Relaxed structures from a DFT study of atomic I adsorbed on Si-terminated tetragonal MoSi2(112) precovered with 16.9 Si per nm²

They can include metastable forms and reference structures, such as a clean host or a free molecule. Learned potentials proposed many of the starting structures, and made any amorphous part.

A slab (IMo24Si81), relaxed in rev-vdW-DF2 with the first 48 atoms held:
106
Lattice="12.8556 0 0 -3.222 9.6417 0 0 0 27.5" pbc="T T F"
Si 3.178 3.18 6
Si 9.606 3.18 6
Si -0.039 6.394 6
Si 6.389 6.394 6
Si 3.172 9.608 6
Si 9.6 9.608 6
Si 5.609 2.397 6.673
Si 12.036 2.397 6.673
Si 2.392 5.611 6.673
Si 8.82 5.611 6.673
Si -0.825 8.825 6.673
Si 5.603 8.825 6.673
Mo 1.581 1.583 7.321
Mo 8.009 1.583 7.321
Mo 4.793 4.797 7.321
Mo 11.22 4.797 7.321
Mo 1.576 8.011 7.321
Mo 8.004 8.011 7.321
Si 3.982 0.769 7.968
Si 10.41 0.769 7.968
Si 0.765 3.983 7.968
Si 7.193 3.983 7.968
Si 3.977 7.197 7.968
Si 10.404 7.197 7.968
Si 3.196 3.199 8.641
Si 9.624 3.199 8.641
Si -0.02 6.413 8.641
Si 6.407 6.413 8.641
Si 3.191 9.627 8.641
Si 9.619 9.627 8.641
Mo 5.597 2.385 9.289
Mo 12.024 2.385 9.289
Mo 2.38 5.599 9.289
Mo 8.808 5.599 9.289
Mo -0.836 8.813 9.289
Mo 5.591 8.813 9.289
Si 1.57 1.571 9.937
Si 7.997 1.571 9.937
Si 4.781 4.785 9.937
Si 11.209 4.785 9.937
Si 1.564 7.999 9.937
Si 7.992 7.999 9.937
Si 4 0.787 10.609
Si 10.428 0.787 10.609
Si 0.784 4.001 10.609
Si 7.212 4.001 10.609
Si 3.995 7.215 10.609
Si 10.423 7.215 10.609
Mo 3.181 3.184 11.29
Mo 9.599 3.179 11.287
Mo -0.012 6.389 11.298
Mo 6.416 6.424 11.291
Mo 3.162 9.63 11.272
Mo 9.62 9.634 11.281
Si 5.573 2.412 11.892
Si 12.023 2.411 11.899
Si 2.377 5.604 11.919
Si -0.818 8.788 11.928
Si 5.596 8.826 11.925
Si 8.829 5.585 11.998
Si 1.632 7.978 12.488
Si 8.02 8.09 12.48
Si 1.6 1.594 12.569
Si 7.992 1.603 12.602
Si 4.777 4.825 12.602
Si 11.152 4.781 12.73
Mo 10.403 0.851 13.227
Mo 7.101 3.988 13.224
Mo -2.365 7.242 13.198
Mo 4.009 7.249 13.157
Mo 4.048 0.733 13.305
Mo 0.809 3.96 13.282
Si 6.678 6.42 13.788
Si 3.19 9.569 13.769
Si 9.531 9.586 13.838
Si 3.207 3.161 13.853
Si 9.442 3.198 13.871
Si 0.028 6.374 13.88
Si 11.632 2.924 14.543
Si 5.949 2.166 14.637
Si 2.907 5.395 14.555
Si -1.131 9.297 14.572
Si 5.376 9.441 14.682
Si 8.701 7.343 14.977
Si 1.248 8.269 14.969
Si 1.205 2.548 15.446
Si 5.984 4.669 15.492
Si 11.077 0.065 15.587
Si 5.179 6.966 15.591
Si -1.714 6.529 15.661
Si 3.431 1.613 15.768
Si 8.171 3.835 15.868
Si 0.478 4.903 15.978
Si 3.043 7.636 16.447
Si -0.662 8.455 16.731
Si -0.362 1.386 16.915
Si 6.851 2.119 16.882
Si 11.583 3.562 16.915
Si 4.693 3.282 16.993
Si 9.769 5.129 17.02
Si 2.597 5.316 16.961
Si 6.499 8.356 17.01
Si 4.421 9.549 16.956
Si 8.697 7.268 17.411
Si -2.62 9.082 17.915
I -2.323 9.189 20.393

A slab (IMo24Si81), relaxed in rev-vdW-DF2 with the first 48 atoms held:
106
Lattice="12.8556 0 0 -3.222 9.6417 0 0 0 27.5" pbc="T T F"
Si 3.178 3.18 6
Si 9.606 3.18 6
Si -0.039 6.394 6
Si 6.389 6.394 6
Si 3.172 9.608 6
Si 9.6 9.608 6
Si 5.609 2.397 6.673
Si 12.036 2.397 6.673
Si 2.392 5.611 6.673
Si 8.82 5.611 6.673
Si -0.825 8.825 6.673
Si 5.603 8.825 6.673
Mo 1.581 1.583 7.321
Mo 8.009 1.583 7.321
Mo 4.793 4.797 7.321
Mo 11.22 4.797 7.321
Mo 1.576 8.011 7.321
Mo 8.004 8.011 7.321
Si 3.982 0.769 7.968
Si 10.41 0.769 7.968
Si 0.765 3.983 7.968
Si 7.193 3.983 7.968
Si 3.977 7.197 7.968
Si 10.404 7.197 7.968
Si 3.196 3.199 8.641
Si 9.624 3.199 8.641
Si -0.02 6.413 8.641
Si 6.407 6.413 8.641
Si 3.191 9.627 8.641
Si 9.619 9.627 8.641
Mo 5.597 2.385 9.289
Mo 12.024 2.385 9.289
Mo 2.38 5.599 9.289
Mo 8.808 5.599 9.289
Mo -0.836 8.813 9.289
Mo 5.591 8.813 9.289
Si 1.57 1.571 9.937
Si 7.997 1.571 9.937
Si 4.781 4.785 9.937
Si 11.209 4.785 9.937
Si 1.564 7.999 9.937
Si 7.992 7.999 9.937
Si 4 0.787 10.609
Si 10.428 0.787 10.609
Si 0.784 4.001 10.609
Si 7.212 4.001 10.609
Si 3.995 7.215 10.609
Si 10.423 7.215 10.609
Mo 3.193 3.195 11.326
Mo 9.601 3.178 11.289
Mo -0.005 6.382 11.317
Mo 6.411 6.421 11.317
Mo 3.162 9.619 11.284
Mo 9.619 9.636 11.277
Si 5.577 2.403 11.883
Si 12.006 2.409 11.894
Si 2.383 5.604 11.889
Si -0.808 8.784 11.895
Si 5.586 8.813 11.926
Si 8.841 5.58 11.982
Si 1.601 1.586 12.487
Si 1.634 7.973 12.537
Si 8.009 8.08 12.472
Si 7.992 1.592 12.596
Si 4.804 4.836 12.596
Si 11.159 4.788 12.725
Mo 10.382 0.84 13.233
Mo 7.128 3.964 13.212
Mo 4.009 7.231 13.223
Mo -2.35 7.263 13.205
Mo 4.05 0.725 13.305
Mo 0.819 3.938 13.319
Si 9.459 3.186 13.848
Si 6.786 6.383 13.816
Si 3.187 9.531 13.787
Si 9.454 9.561 13.813
Si 3.174 3.101 13.903
Si 0.04 6.425 13.873
Si 2.732 5.402 14.498
Si -1.172 9.259 14.475
Si 5.981 2.104 14.575
Si 11.625 2.93 14.584
Si 5.43 9.377 14.711
Si 8.734 7.346 15.025
Si 1.122 1.992 15.146
Si 1.079 8.38 15.146
Si 6.054 4.622 15.465
Si 11.075 0.032 15.62
Si 5.387 6.917 15.635
Si -1.68 6.462 15.664
Si 0.372 4.863 15.835
Si 3.428 1.495 15.881
Si 8.24 3.902 15.885
Si 3.15 7.553 16.001
Si 3.931 3.839 16.216
Si 7.097 2.005 16.723
Si -0.884 8.505 16.683
Si 11.649 3.445 16.937
Si 4.486 9.413 16.947
Si -0.303 1.251 16.983
Si 2.372 5.494 17.013
Si 9.857 5.109 17.107
Si 6.606 8.297 17.108
Si 8.887 7.334 17.465
Si -2.528 9.121 18.349
I 5.993 2.796 18.854

A slab (IMo24Si81), relaxed in rev-vdW-DF2 with the first 48 atoms held:
106
Lattice="12.8556 0 0 -3.222 9.6417 0 0 0 27.5" pbc="T T F"
Si 3.178 3.18 6
Si 9.606 3.18 6
Si -0.039 6.394 6
Si 6.389 6.394 6
Si 3.172 9.608 6
Si 9.6 9.608 6
Si 5.609 2.397 6.673
Si 12.036 2.397 6.673
Si 2.392 5.611 6.673
Si 8.82 5.611 6.673
Si -0.825 8.825 6.673
Si 5.603 8.825 6.673
Mo 1.581 1.583 7.321
Mo 8.009 1.583 7.321
Mo 4.793 4.797 7.321
Mo 11.22 4.797 7.321
Mo 1.576 8.011 7.321
Mo 8.004 8.011 7.321
Si 3.982 0.769 7.968
Si 10.41 0.769 7.968
Si 0.765 3.983 7.968
Si 7.193 3.983 7.968
Si 3.977 7.197 7.968
Si 10.404 7.197 7.968
Si 3.196 3.199 8.641
Si 9.624 3.199 8.641
Si -0.02 6.413 8.641
Si 6.407 6.413 8.641
Si 3.191 9.627 8.641
Si 9.619 9.627 8.641
Mo 5.597 2.385 9.289
Mo 12.024 2.385 9.289
Mo 2.38 5.599 9.289
Mo 8.808 5.599 9.289
Mo -0.836 8.813 9.289
Mo 5.591 8.813 9.289
Si 1.57 1.571 9.937
Si 7.997 1.571 9.937
Si 4.781 4.785 9.937
Si 11.209 4.785 9.937
Si 1.564 7.999 9.937
Si 7.992 7.999 9.937
Si 4 0.787 10.609
Si 10.428 0.787 10.609
Si 0.784 4.001 10.609
Si 7.212 4.001 10.609
Si 3.995 7.215 10.609
Si 10.423 7.215 10.609
Mo 3.186 3.189 11.296
Mo 9.605 3.181 11.278
Mo -0.002 6.385 11.299
Mo 6.409 6.42 11.306
Mo 3.168 9.629 11.293
Mo 9.611 9.632 11.253
Si 5.571 2.412 11.894
Si 12.028 2.415 11.897
Si 2.379 5.604 11.935
Si -0.813 8.78 11.89
Si 5.592 8.819 11.92
Si 8.846 5.581 11.986
Si 1.63 7.974 12.533
Si 8.019 8.076 12.478
Si 1.579 1.593 12.569
Si 8.004 1.603 12.587
Si 4.79 4.832 12.634
Si 11.175 4.785 12.734
Mo 10.395 0.853 13.209
Mo 7.125 3.974 13.213
Mo -2.355 7.247 13.176
Mo 4.021 7.269 13.232
Mo 4.02 0.726 13.261
Mo 0.825 3.957 13.281
Si 9.485 3.199 13.839
Si 6.755 6.395 13.808
Si 3.138 9.574 13.84
Si 9.47 9.578 13.801
Si 3.229 3.128 13.857
Si 0.033 6.392 13.891
Si -1.209 9.334 14.422
Si 5.854 2.199 14.551
Si 11.665 2.926 14.559
Si 2.898 5.364 14.572
Si 5.431 9.363 14.625
Si 8.752 7.334 14.979
Si 1.065 8.384 15.067
Si 1.246 2.606 15.505
Si 6.055 4.597 15.506
Si 11.103 0.083 15.593
Si 5.319 6.86 15.633
Si -1.691 6.569 15.666
Si 3.405 1.465 15.787
Si 8.268 3.846 15.823
Si 0.492 4.954 15.995
Si 3.092 7.629 16.076
Si -0.86 8.693 16.637
Si 5.043 2.887 16.837
Si 11.623 3.528 16.923
Si 4.519 9.477 16.851
Si -0.28 1.339 16.953
Si 9.826 5.147 17.037
Si 2.624 5.404 16.959
Si 6.589 8.306 17.03
Si 7.261 2.115 17.16
Si 8.864 7.353 17.41
Si -2.557 9.164 18.282
I 8.226 2.759 19.412
